Relaxed crystal structures

ErReB4 (Pbam), relaxed in r2SCAN:
{"group": "Pbam", "cell": {"a": 5.933, "b": 11.469, "c": 3.589}, "sites": [["Er", "4g", 0.1264, 0.1501, 0], ["Re", "4g", 0.1332, 0.4127, 0], ["B", "4h", 0.2883, 0.3151, 0.5], ["B", "4h", 0.3639, 0.4689, 0.5], ["B", "4h", 0.3857, 0.0477, 0.5], ["B", "4h", 0.4775, 0.1926, 0.5]]}

ErOsIr (Imma), relaxed in r2SCAN:
{"group": "Imma", "cell": {"a": 5.4, "b": 5.089, "c": 7.676}, "sites": [["Er", "4e", 0, 0.25, 0.1279], ["Os", "4b", 0, 0, 0.5], ["Ir", "4d", 0.25, 0.25, 0.75]]}

CaErIr2 (P4/mmm), relaxed in r2SCAN:
{"group": "P4/mmm", "cell": {"a": 3.364, "c": 6.83}, "sites": [["Er", "1a", 0, 0, 0], ["Ca", "1b", 0, 0, 0.5], ["Ir", "2h", 0.5, 0.5, 0.2342]]}

Er2OsIr (P4/mmm), relaxed in r2SCAN:
{"group": "P4/mmm", "cell": {"a": 3.366, "c": 6.707}, "sites": [["Os", "1a", 0, 0, 0], ["Ir", "1b", 0, 0, 0.5], ["Er", "2h", 0.5, 0.5, 0.2472]]}

ErRuIr (Imma), relaxed in r2SCAN:
{"group": "Imma", "cell": {"a": 5.368, "b": 5.123, "c": 7.589}, "sites": [["Er", "4e", 0, 0.25, 0.1277], ["Ru", "4b", 0, 0, 0.5], ["Ir", "4d", 0.25, 0.25, 0.75]]}

ErHf2Os3 (P4/mmm), relaxed in r2SCAN:
{"group": "P4/mmm", "cell": {"a": 3.265, "c": 9.915}, "sites": [["Er", "1a", 0, 0, 0], ["Hf", "2g", 0, 0, 0.3354], ["Os", "2h", 0.5, 0.5, 0.1809], ["Os", "1d", 0.5, 0.5, 0.5]]}

ErOs (Pm-3m), relaxed in PBEsol:
{"group": "Pm-3m", "cell": {"a": 3.33}, "sites": [["Er", "1a", 0, 0, 0], ["Os", "1b", 0.5, 0.5, 0.5]]}

LaErIr2 (P4/mmm), relaxed in PBEsol:
{"group": "P4/mmm", "cell": {"a": 3.363, "c": 7.195}, "sites": [["Er", "1a", 0, 0, 0], ["La", "1b", 0, 0, 0.5], ["Ir", "2h", 0.5, 0.5, 0.2285]]}

Er2MgIr3 (P4/mmm), relaxed in r2SCAN:
{"group": "P4/mmm", "cell": {"a": 3.304, "c": 9.713}, "sites": [["Mg", "1a", 0, 0, 0], ["Er", "2g", 0, 0, 0.3223], ["Ir", "2h", 0.5, 0.5, 0.1503], ["Ir", "1d", 0.5, 0.5, 0.5]]}

Er2RuIr (P4/mmm), relaxed in r2SCAN:
{"group": "P4/mmm", "cell": {"a": 3.359, "c": 6.702}, "sites": [["Ru", "1a", 0, 0, 0], ["Ir", "1b", 0, 0, 0.5], ["Er", "2h", 0.5, 0.5, 0.2474]]}
